Relaxed point defects in GeHfO4 (I41/a)

Each is one defect in a periodic cell, named by the atoms that it adds and removes. Nearby atoms may have rearranged, and its site needn't be the most stable one. Unless it was free, the lattice is the bulk crystal's, which may come from another functional.

One interstitial Ru atom (Ge16Hf16O64Ru, charge +2), loosely relaxed in r2SCAN:
97
Lattice="-9.7085 0 0 0 -9.7085 0 -4.8542 -4.8542 10.5203" pbc="T T T"
Ge -0.03 -9.698 0.023
Hf -7.329 -7.278 0.002
Hf -2.385 -7.297 0.005
Ge -9.677 -4.882 0.035
Ru -4.853 -2.439 0.6
O -3.602 -4.078 0.747
O -6.092 -0.792 0.733
O -8.408 -8.86 0.866
O -3.52 -8.866 0.881
O -6.196 -5.712 0.882
O -1.313 -5.714 0.864
O -8.367 -3.994 0.861
O -1.337 -0.875 0.857
O -1.298 -8.157 1.746
O -6.166 -8.131 1.749
O -8.419 -6.413 1.743
O -3.559 -6.443 1.744
O -1.294 -3.308 1.727
O -8.406 -1.566 1.723
O -6.068 -3.27 2.007
O -3.623 -1.601 1.992
Hf -7.303 -9.672 2.63
Hf -2.446 -9.718 2.634
Ge -9.707 -7.291 2.607
Ge -4.858 -7.294 2.649
Hf -7.255 -4.855 2.641
Hf -2.403 -4.911 2.636
Ge -9.705 -2.434 2.629
Ge -4.837 -2.428 3.154
O -10.599 -10.858 3.493
O -8.873 -8.593 3.49
O -4.009 -8.609 3.513
O -10.544 -5.991 3.49
O -5.701 -5.977 3.516
O -8.819 -3.721 3.499
O -5.775 -10.706 3.564
O -3.935 -3.88 3.568
O -3.428 -11.002 4.409
O -8.175 -10.847 4.374
O -11.323 -8.662 4.389
O -6.449 -8.549 4.381
O -3.262 -6.039 4.38
O -8.1 -5.927 4.389
O -11.247 -3.744 4.375
O -6.299 -3.605 4.418
Hf -9.719 -9.722 5.238
Hf -9.703 -4.868 5.24
Ge -7.304 -12.105 5.293
Hf -4.898 -9.668 5.29
Ge -12.121 -7.324 5.258
Ge -7.299 -7.263 5.257
Hf -4.819 -4.921 5.289
Ge -12.126 -2.494 5.298
O -10.858 -11.281 6.139
O -3.723 -8.153 6.143
O -8.608 -8.142 6.09
O -10.802 -6.455 6.085
O -5.986 -6.439 6.143
O -8.575 -3.305 6.147
O -5.996 -11.258 6.161
O -3.733 -3.329 6.163
O -8.595 -10.579 6.989
O -3.746 -10.572 7.025
O -10.834 -8.855 7
O -5.984 -8.857 7.004
O -8.588 -5.736 6.999
O -3.728 -5.733 7.001
O -10.846 -4.006 6.986
O -5.98 -4.014 7.029
Hf -9.723 -12.144 7.837
Hf -9.709 -7.298 7.802
Hf -4.862 -12.146 7.882
Ge -12.157 -9.698 7.854
Ge -7.277 -9.742 7.859
Hf -4.855 -7.295 7.853
Ge -7.273 -4.89 7.861
Ge -12.153 -4.848 7.87
O -6.457 -11.059 8.747
O -12.982 -8.377 8.735
O -8.139 -8.424 8.708
O -11.278 -6.17 8.702
O -6.436 -6.21 8.735
O -8.225 -13.407 8.81
O -12.985 -13.243 8.751
O -11.23 -10.911 8.795
O -5.721 -13.271 9.637
O -10.611 -13.157 9.585
O -8.832 -11.148 9.594
O -13.717 -11.026 9.642
O -5.657 -8.467 9.606
O -13.752 -6.112 9.6
O -10.584 -8.436 9.663
O -8.83 -6.163 9.654
Ge -9.633 -14.384 10.361
Ge -9.765 -9.905 10.396
Hf -7.146 -7.347 10.439
Hf -12.263 -7.238 10.434

One interstitial Ru atom (Ge16Hf16O64Ru, charge +4, atomic moments summing to 1.9 μB), loosely relaxed in r2SCAN:
97
Lattice="-9.7085 0 0 0 -9.7085 0 -4.8542 -4.8542 10.5203" pbc="T T T"
Hf -7.331 -7.292 0.031
Hf -2.377 -7.265 0.031
Ge -0.075 -9.655 0.071
Ge -9.63 -4.899 0.074
O -3.692 -4.032 0.673
Ru -4.862 -2.431 0.665
O -6.029 -0.81 0.684
O -8.406 -8.86 0.883
O -3.516 -8.862 0.899
O -6.192 -5.695 0.898
O -1.303 -5.693 0.882
O -8.327 -3.965 0.863
O -1.377 -0.882 0.861
O -1.272 -8.175 1.746
O -8.438 -6.38 1.747
O -1.288 -3.304 1.731
O -8.416 -1.546 1.73
O -6.174 -8.123 1.76
O -3.534 -6.429 1.759
O -5.989 -3.202 2.015
O -3.713 -1.642 2.013
Hf -2.462 -9.704 2.644
Ge -9.707 -7.281 2.623
Ge -4.853 -7.277 2.644
Hf -7.247 -4.857 2.646
Hf -7.314 -9.64 2.669
Hf -2.388 -4.919 2.672
Ge -9.706 -2.424 2.663
Ge -4.844 -2.419 3.374
O -10.619 -10.846 3.5
O -8.873 -8.57 3.513
O -4.008 -8.593 3.522
O -10.541 -5.991 3.514
O -5.696 -5.961 3.52
O -8.797 -3.713 3.499
O -5.779 -10.652 3.571
O -3.927 -3.907 3.566
O -3.464 -11.051 4.417
O -8.191 -10.844 4.371
O -11.334 -8.666 4.39
O -6.453 -8.521 4.396
O -3.251 -6.036 4.396
O -8.079 -5.893 4.391
O -11.223 -3.717 4.373
O -6.238 -3.506 4.416
Hf -9.718 -9.703 5.242
Hf -9.695 -4.858 5.243
Ge -7.307 -12.057 5.334
Hf -4.91 -9.624 5.303
Ge -12.111 -7.32 5.265
Ge -7.304 -7.239 5.266
Hf -4.799 -4.932 5.301
Ge -12.105 -2.503 5.336
O -8.611 -8.123 6.094
O -10.803 -6.438 6.093
O -10.861 -11.254 6.168
O -5.976 -11.228 6.175
O -3.709 -8.145 6.161
O -5.997 -6.412 6.162
O -8.55 -3.307 6.168
O -3.732 -3.329 6.173
O -8.564 -10.59 6.969
O -3.719 -10.565 7.037
O -10.821 -8.831 7.01
O -5.983 -8.837 7.014
O -8.596 -5.731 7.011
O -3.725 -5.719 7.013
O -10.852 -3.971 6.968
O -5.988 -3.993 7.037
Hf -9.706 -12.136 7.821
Hf -9.709 -7.281 7.777
Hf -4.855 -7.277 7.839
Ge -7.256 -4.905 7.85
Hf -4.854 -12.132 7.894
Ge -12.162 -9.653 7.851
Ge -7.266 -9.744 7.859
Ge -12.152 -4.814 7.862
O -8.156 -8.449 8.715
O -12.958 -8.318 8.736
O -6.463 -6.239 8.74
O -11.258 -6.109 8.715
O -12.966 -13.207 8.758
O -6.451 -11.056 8.76
O -8.279 -13.502 8.853
O -11.139 -10.769 8.851
O -5.736 -13.252 9.642
O -10.611 -13.112 9.589
O -8.807 -11.159 9.588
O -13.68 -11.011 9.644
O -5.602 -8.49 9.608
O -13.813 -6.063 9.604
O -10.605 -8.308 9.748
O -8.824 -6.26 9.758
Ge -9.566 -14.333 10.28
Ge -9.86 -9.938 10.266
Hf -7.039 -7.398 10.426
Hf -12.372 -7.156 10.42

One interstitial Ru atom (Ge16Hf16O64Ru), loosely relaxed in r2SCAN:
97
Lattice="-9.7085 0 0 0 -9.7085 0 -4.8542 -4.8542 10.5203" pbc="T T T"
Ge -4.868 -9.663 0.015
Ge -0.021 -4.838 0.002
Hf -2.303 -2.332 0.081
Ge -4.749 -5.511 0.372
O -8.369 -4.023 0.84
O -8.393 -8.898 0.875
O -3.523 -8.846 0.882
O -6.378 -5.885 0.943
O -1.286 -5.753 0.885
O -6.16 -0.849 0.886
O -1.255 -0.763 0.931
O -3.079 -3.952 0.98
O -3.751 -6.345 1.731
O -6.075 -3.307 1.673
O -6.135 -8.203 1.784
O -1.328 -8.09 1.787
O -8.473 -6.465 1.79
O -1.09 -3.24 1.788
O -8.333 -1.581 1.796
O -3.456 -1.535 1.854
Hf -7.257 -9.725 2.641
Hf -7.34 -4.899 2.616
Ge -4.822 -2.399 2.627
Hf -2.393 -9.676 2.659
Ge -9.737 -7.292 2.713
Hf -2.33 -4.756 2.668
Ge -9.611 -2.368 2.73
Ge -4.933 -7.331 2.755
O -10.528 -10.78 3.541
O -5.677 -10.821 3.509
O -8.833 -8.606 3.515
O -3.96 -8.578 3.528
O -5.741 -5.95 3.517
O -10.542 -5.938 3.542
O -3.996 -3.729 3.485
O -8.811 -3.729 3.558
O -11.239 -8.507 4.341
O -3.297 -5.982 4.345
O -6.406 -3.709 4.345
O -8.108 -10.833 4.42
O -3.237 -10.778 4.443
O -6.378 -8.541 4.382
O -8.147 -5.989 4.383
O -11.268 -3.686 4.387
Ge -2.464 -7.286 5.249
Hf -4.856 -4.838 5.234
Ge -12.108 -12.099 5.3
Hf -9.715 -9.706 5.28
Hf -4.83 -9.72 5.298
Ge -7.302 -7.293 5.271
Hf -9.697 -4.834 5.264
Ge -7.248 -2.439 5.271
O -10.759 -11.305 6.129
O -5.94 -11.28 6.124
O -8.628 -8.119 6.126
O -3.813 -8.093 6.091
O -10.897 -6.38 6.121
O -6.034 -6.381 6.13
O -8.548 -3.284 6.149
O -3.711 -3.279 6.12
O -10.933 -8.838 6.858
O -3.681 -10.542 7.042
O -6.091 -8.826 7.022
O -8.63 -5.71 6.984
O -3.776 -5.698 6.986
O -10.835 -3.974 6.982
O -5.968 -3.977 6.979
O -8.615 -10.534 7.081
Hf -9.846 -7.248 7.8
Ge -7.275 -4.882 7.806
Ge -12.174 -4.809 7.807
Hf -9.691 -12.166 7.899
Hf -4.836 -12.087 7.859
Hf -4.922 -7.275 7.857
Ge -7.328 -9.685 7.985
Ge -12.083 -9.644 8.005
O -8.117 -13.358 8.749
O -13.022 -13.257 8.727
O -6.435 -11.032 8.748
O -13.249 -8.465 8.708
O -6.454 -6.154 8.746
O -11.319 -6.037 8.743
O -11.268 -11.055 8.756
O -8.292 -8.379 8.807
O -11.042 -8.378 9.203
O -5.657 -13.273 9.612
O -5.811 -8.452 9.628
O -13.772 -6.189 9.636
O -10.59 -13.237 9.663
O -8.781 -11.306 9.656
O -13.74 -11.027 9.655
O -8.9 -6.154 9.692
Hf -12.187 -7.251 10.45
Hf -12.233 -12.196 10.497
Hf -7.161 -12.238 10.493
Ru -9.557 -8.225 10.492
Ge -14.536 -4.855 10.501

One interstitial Ru atom (Ge16Hf16O64Ru, charge -2), loosely relaxed in r2SCAN:
97
Lattice="-9.7085 0 0 0 -9.7085 0 -4.8542 -4.8542 10.5203" pbc="T T T"
Ge -4.859 -9.597 0.048
Hf -7.262 -7.36 0.011
Ge -4.912 -4.869 0.006
Ru -1.617 -4.552 0.034
Hf -7.201 -2.321 0.02
Ge -9.708 -0.041 0.042
O -8.162 -3.956 0.839
O -3.61 -3.947 0.805
O -8.388 -8.875 0.9
O -3.53 -8.819 0.913
O -6.206 -5.728 0.867
O -1.296 -0.899 0.925
O -6.173 -0.779 0.887
O -1.363 -6.085 1.298
O -1.241 -8.319 1.822
O -6.162 -8.148 1.808
O -8.385 -6.402 1.766
O -3.691 -6.352 1.762
O -6.082 -3.247 1.762
O -8.398 -1.574 1.794
O -3.576 -1.532 1.769
O -1.34 -3.363 1.895
Ge -9.761 -7.217 2.558
Hf -7.265 -4.824 2.61
Ge -9.728 -2.431 2.628
Hf -7.316 -9.682 2.663
Hf -2.424 -9.722 2.666
Ge -4.867 -7.283 2.669
Hf -2.427 -4.945 2.742
Ge -4.828 -2.403 2.69
O -10.556 -10.847 3.539
O -5.717 -10.785 3.492
O -4.005 -8.577 3.545
O -8.85 -8.515 3.497
O -5.74 -5.978 3.526
O -8.853 -3.724 3.498
O -4.001 -3.748 3.525
O -10.555 -6.035 3.665
O -6.423 -3.701 4.34
O -3.307 -10.86 4.387
O -8.124 -10.8 4.428
O -11.304 -8.631 4.442
O -6.456 -8.593 4.433
O -3.318 -6.031 4.403
O -8.105 -5.892 4.383
O -11.283 -3.746 4.451
Ge -7.347 -7.264 5.217
Hf -4.881 -4.866 5.238
Ge -12.124 -12.119 5.28
Ge -7.232 -12.106 5.256
Hf -9.669 -9.68 5.291
Hf -4.878 -9.69 5.31
Ge -12.143 -7.313 5.296
Hf -9.705 -4.838 5.267
O -5.85 -11.328 6.027
O -8.711 -8.03 6.05
O -10.818 -11.245 6.14
O -6.017 -6.465 6.108
O -3.677 -3.348 6.122
O -3.733 -8.147 6.192
O -10.944 -6.332 6.178
O -8.522 -3.244 6.155
O -8.64 -5.668 6.949
O -5.978 -4.014 6.898
O -3.697 -10.624 6.971
O -10.885 -8.789 6.993
O -3.798 -5.701 6.992
O -10.78 -3.97 7.042
O -8.565 -10.438 7.125
O -5.955 -8.921 7.128
Ge -12.117 -9.746 7.812
Ge -12.122 -4.892 7.79
Ge -7.372 -4.713 7.763
Hf -4.797 -12.245 7.854
Hf -9.667 -12.049 7.899
Hf -9.745 -7.234 7.865
Hf -5.01 -7.196 7.863
Ge -7.187 -9.76 8.273
O -6.519 -11.512 8.449
O -8.175 -8.133 8.62
O -11.245 -10.978 8.739
O -11.378 -6.22 8.721
O -6.506 -5.914 8.696
O -12.939 -13.361 8.751
O -8.251 -13.298 8.786
O -13.131 -8.592 8.803
O -13.574 -11.232 9.565
O -10.611 -8.412 9.627
O -5.754 -7.803 9.646
O -9.033 -6.048 9.595
O -5.653 -13.294 9.685
O -10.569 -13.202 9.673
O -8.92 -11.05 9.662
O -13.665 -6.141 9.665
Ge -14.046 -9.616 10.13
Hf -7.441 -7.057 10.401
Hf -7.206 -12.101 10.473

One interstitial Ru atom (Ge16Hf16O64Ru, charge -1, atomic moments summing to 1 μB), loosely relaxed in r2SCAN:
97
Lattice="-9.7085 0 0 0 -9.7085 0 -4.8542 -4.8542 10.5203" pbc="T T T"
Ge -4.881 -9.656 0.021
Ru -4.653 -3.294 0.07
Hf -2.263 -2.304 0.089
Ge -4.759 -5.43 0.405
O -8.457 -4.054 0.832
O -8.36 -8.892 0.856
O -3.542 -8.834 0.89
O -1.306 -5.763 0.873
O -2.991 -3.983 0.898
O -6.176 -0.858 0.873
O -1.225 -0.725 0.927
O -6.385 -5.886 0.951
O -3.74 -6.329 1.736
O -6.117 -8.217 1.773
O -1.339 -8.072 1.799
O -8.501 -6.489 1.778
O -1.094 -3.227 1.809
O -8.414 -1.522 1.766
O -6.489 -3.26 1.865
O -3.314 -1.529 1.895
Ge -4.854 -2.464 2.359
Hf -7.227 -9.76 2.634
Hf -7.382 -4.913 2.633
Hf -2.374 -9.672 2.671
Ge -9.743 -7.302 2.742
Ge -4.92 -7.326 2.735
Hf -2.344 -4.735 2.664
Ge -9.612 -2.36 2.745
O -5.618 -10.867 3.428
O -4.047 -3.743 3.41
O -8.82 -8.63 3.507
O -3.942 -8.554 3.534
O -5.768 -5.99 3.529
O -10.554 -5.923 3.537
O -10.518 -10.776 3.569
O -8.843 -3.727 3.59
O -3.297 -5.97 4.341
O -8.091 -10.858 4.404
O -6.378 -8.573 4.371
O -11.2 -8.479 4.359
O -8.191 -6.022 4.395
O -6.458 -3.803 4.426
O -11.3 -3.688 4.403
O -3.193 -10.727 4.471
Ge -2.464 -7.27 5.242
Hf -4.853 -4.827 5.212
Ge -12.114 -12.081 5.304
Hf -9.699 -9.71 5.284
Hf -4.822 -9.739 5.26
Ge -7.287 -7.302 5.253
Hf -9.715 -4.833 5.279
Ge -7.248 -2.464 5.269
O -10.752 -11.31 6.143
O -5.938 -11.291 6.105
O -8.61 -8.129 6.11
O -3.796 -8.101 6.084
O -10.893 -6.385 6.13
O -6.027 -6.389 6.126
O -3.727 -3.264 6.1
O -8.552 -3.287 6.173
O -10.903 -8.849 6.892
O -3.679 -10.55 7.041
O -6.036 -8.849 6.988
O -8.632 -5.704 7.003
O -3.762 -5.699 6.979
O -10.835 -3.974 6.996
O -5.953 -3.983 7.004
O -8.597 -10.547 7.065
Hf -9.823 -7.263 7.818
Hf -4.907 -7.277 7.844
Ge -7.274 -4.873 7.812
Ge -12.162 -4.83 7.825
Hf -9.689 -12.154 7.913
Hf -4.838 -12.094 7.857
Ge -7.307 -9.67 7.945
Ge -12.086 -9.653 7.993
O -13.023 -13.265 8.719
O -6.438 -11.019 8.742
O -13.196 -8.441 8.705
O -8.241 -8.356 8.727
O -6.435 -6.14 8.744
O -8.114 -13.343 8.761
O -11.275 -11.049 8.763
O -11.301 -6.055 8.752
O -10.984 -8.373 9.27
O -5.654 -13.249 9.626
O -13.742 -11.034 9.632
O -5.786 -8.439 9.592
O -13.761 -6.186 9.621
O -10.596 -13.236 9.657
O -8.812 -11.273 9.685
O -8.88 -6.142 9.719
Hf -12.234 -12.183 10.502
Hf -7.182 -12.23 10.505
Ge -4.918 -9.721 10.488
Hf -12.227 -7.311 10.5
Ge -14.507 -4.841 10.49

One interstitial Ru atom (Ge16Hf16O64Ru, charge +1, atomic moments summing to 1 μB), loosely relaxed in r2SCAN:
97
Lattice="-9.7085 0 0 0 -9.7085 0 -4.8542 -4.8542 10.5203" pbc="T T T"
Ge -4.879 -9.672 0.008
Ge -9.719 -4.852 0.033
Ru -4.629 -3.395 0.026
Hf -2.256 -2.344 0.049
Ge -4.756 -5.535 0.392
O -8.357 -4.008 0.844
O -6.209 -0.833 0.843
O -8.42 -8.881 0.886
O -3.529 -8.872 0.876
O -6.396 -5.853 0.926
O -1.274 -5.777 0.9
O -3.021 -4.01 0.921
O -1.268 -0.774 0.929
O -3.751 -6.365 1.742
O -5.988 -3.286 1.653
O -6.144 -8.188 1.773
O -1.347 -8.111 1.794
O -8.477 -6.453 1.782
O -1.091 -3.255 1.785
O -8.339 -1.59 1.792
O -3.518 -1.585 1.821
Hf -7.28 -9.707 2.633
Hf -7.331 -4.892 2.618
Hf -2.422 -9.707 2.651
Ge -9.741 -7.3 2.686
Hf -2.314 -4.796 2.675
Ge -9.619 -2.375 2.739
Ge -4.949 -7.341 2.782
Ge -4.825 -2.402 2.754
O -10.545 -10.792 3.537
O -5.699 -10.775 3.513
O -8.844 -8.598 3.519
O -3.968 -8.596 3.529
O -10.54 -5.962 3.546
O -5.732 -5.927 3.51
O -3.963 -3.764 3.494
O -8.804 -3.731 3.555
O -3.293 -5.996 4.348
O -6.363 -3.64 4.303
O -8.126 -10.829 4.41
O -3.287 -10.837 4.41
O -11.268 -8.552 4.362
O -6.374 -8.507 4.366
O -8.127 -5.963 4.383
O -11.255 -3.695 4.382
Hf -4.848 -4.845 5.24
Ge -12.108 -12.114 5.29
Ge -7.256 -12.132 5.269
Hf -9.722 -9.703 5.283
Hf -4.844 -9.705 5.3
Ge -7.308 -7.279 5.276
Ge -2.457 -7.294 5.251
Hf -9.693 -4.839 5.26
O -10.783 -11.294 6.133
O -5.951 -11.266 6.127
O -8.626 -8.117 6.128
O -3.813 -8.091 6.094
O -10.886 -6.388 6.114
O -6.032 -6.376 6.133
O -8.546 -3.285 6.144
O -3.708 -3.28 6.127
O -10.92 -8.83 6.906
O -3.7 -10.528 7.037
O -6.086 -8.825 7.021
O -8.623 -5.708 6.983
O -3.785 -5.69 6.986
O -10.833 -3.976 6.981
O -5.975 -3.968 6.966
O -8.619 -10.538 7.074
Hf -4.91 -7.279 7.845
Hf -9.838 -7.229 7.793
Ge -7.271 -4.875 7.799
Ge -12.182 -4.799 7.801
Hf -9.695 -12.167 7.895
Hf -4.847 -12.083 7.858
Ge -12.102 -9.661 7.983
Ge -7.329 -9.694 7.971
O -13.025 -13.25 8.732
O -13.147 -8.394 8.706
O -6.454 -6.155 8.741
O -11.353 -6.061 8.722
O -8.122 -13.36 8.751
O -11.262 -11.029 8.769
O -6.444 -11.032 8.755
O -8.274 -8.381 8.818
O -10.935 -8.344 9.299
O -5.667 -13.263 9.607
O -13.729 -11.008 9.644
O -5.751 -8.454 9.619
O -13.804 -6.175 9.638
O -10.591 -13.235 9.654
O -8.79 -11.296 9.658
O -8.92 -6.18 9.688
Ge -4.85 -14.544 10.507
Hf -12.235 -12.195 10.492
Hf -7.176 -12.248 10.496
Hf -12.254 -7.21 10.452

One interstitial Ru atom (Ge16Hf16O64Ru, charge +3, atomic moments summing to 1 μB), loosely relaxed in r2SCAN:
97
Lattice="-9.7085 0 0 0 -9.7085 0 -4.8542 -4.8542 10.5203" pbc="T T T"
Hf -7.332 -7.276 0.025
Hf -2.375 -7.282 0.025
Ge -0.062 -9.674 0.067
Ge -9.645 -4.883 0.067
Ru -4.854 -2.426 0.647
O -3.644 -4.081 0.722
O -6.063 -0.771 0.723
O -3.521 -8.859 0.893
O -8.408 -8.848 0.878
O -6.186 -5.699 0.894
O -1.298 -5.71 0.878
O -8.337 -3.963 0.863
O -1.369 -0.886 0.862
O -1.272 -8.18 1.744
O -8.434 -6.377 1.744
O -1.286 -3.31 1.729
O -8.422 -1.539 1.729
O -6.18 -8.105 1.767
O -3.526 -6.454 1.768
O -6.019 -3.238 2.007
O -3.686 -1.612 2.005
Hf -2.464 -9.712 2.639
Hf -7.303 -9.646 2.648
Ge -9.708 -7.278 2.614
Hf -2.404 -4.912 2.647
Hf -7.242 -4.845 2.64
Ge -4.854 -7.279 2.653
Ge -9.708 -2.424 2.651
Ge -4.851 -2.424 3.302
O -10.616 -10.848 3.5
O -8.869 -8.568 3.505
O -4.014 -8.6 3.525
O -10.546 -5.989 3.505
O -5.693 -5.959 3.525
O -8.801 -3.709 3.5
O -5.783 -10.668 3.576
O -3.924 -3.891 3.576
O -3.459 -11.036 4.414
O -8.187 -10.837 4.375
O -11.332 -8.662 4.392
O -6.451 -8.527 4.397
O -3.255 -6.031 4.397
O -8.082 -5.895 4.392
O -11.229 -3.721 4.375
O -6.249 -3.523 4.415
Hf -9.717 -9.703 5.24
Hf -9.698 -4.855 5.239
Ge -7.304 -12.063 5.321
Hf -4.905 -9.635 5.303
Ge -12.113 -7.317 5.264
Ge -7.302 -7.241 5.263
Hf -4.802 -4.924 5.303
Ge -12.111 -2.494 5.322
O -8.612 -8.122 6.094
O -10.803 -6.437 6.093
O -10.86 -11.258 6.16
O -5.982 -11.232 6.177
O -3.714 -8.142 6.158
O -5.994 -6.416 6.158
O -8.556 -3.3 6.161
O -3.727 -3.326 6.176
O -8.574 -10.579 6.98
O -3.722 -10.562 7.037
O -10.825 -8.829 7.011
O -5.982 -8.84 7.018
O -8.592 -5.728 7.011
O -3.726 -5.718 7.017
O -10.844 -3.979 6.978
O -5.985 -3.996 7.037
Hf -9.708 -12.133 7.83
Hf -9.709 -7.279 7.788
Hf -4.854 -12.132 7.895
Ge -12.158 -9.659 7.861
Ge -7.266 -9.741 7.867
Hf -4.854 -7.279 7.856
Ge -7.259 -4.898 7.859
Ge -12.151 -4.816 7.867
O -8.158 -8.44 8.717
O -12.963 -8.326 8.74
O -6.454 -6.231 8.74
O -11.259 -6.117 8.717
O -8.263 -13.47 8.842
O -12.964 -13.204 8.755
O -6.452 -11.06 8.756
O -11.152 -10.795 8.843
O -5.727 -13.263 9.641
O -10.61 -13.108 9.592
O -8.807 -11.161 9.593
O -13.688 -11.002 9.642
O -5.63 -8.483 9.61
O -13.785 -6.073 9.609
O -10.594 -8.344 9.733
O -8.823 -6.214 9.734
Ge -9.601 -14.344 10.311
Ge -9.816 -9.922 10.309
Hf -7.103 -7.391 10.435
Hf -12.314 -7.166 10.434
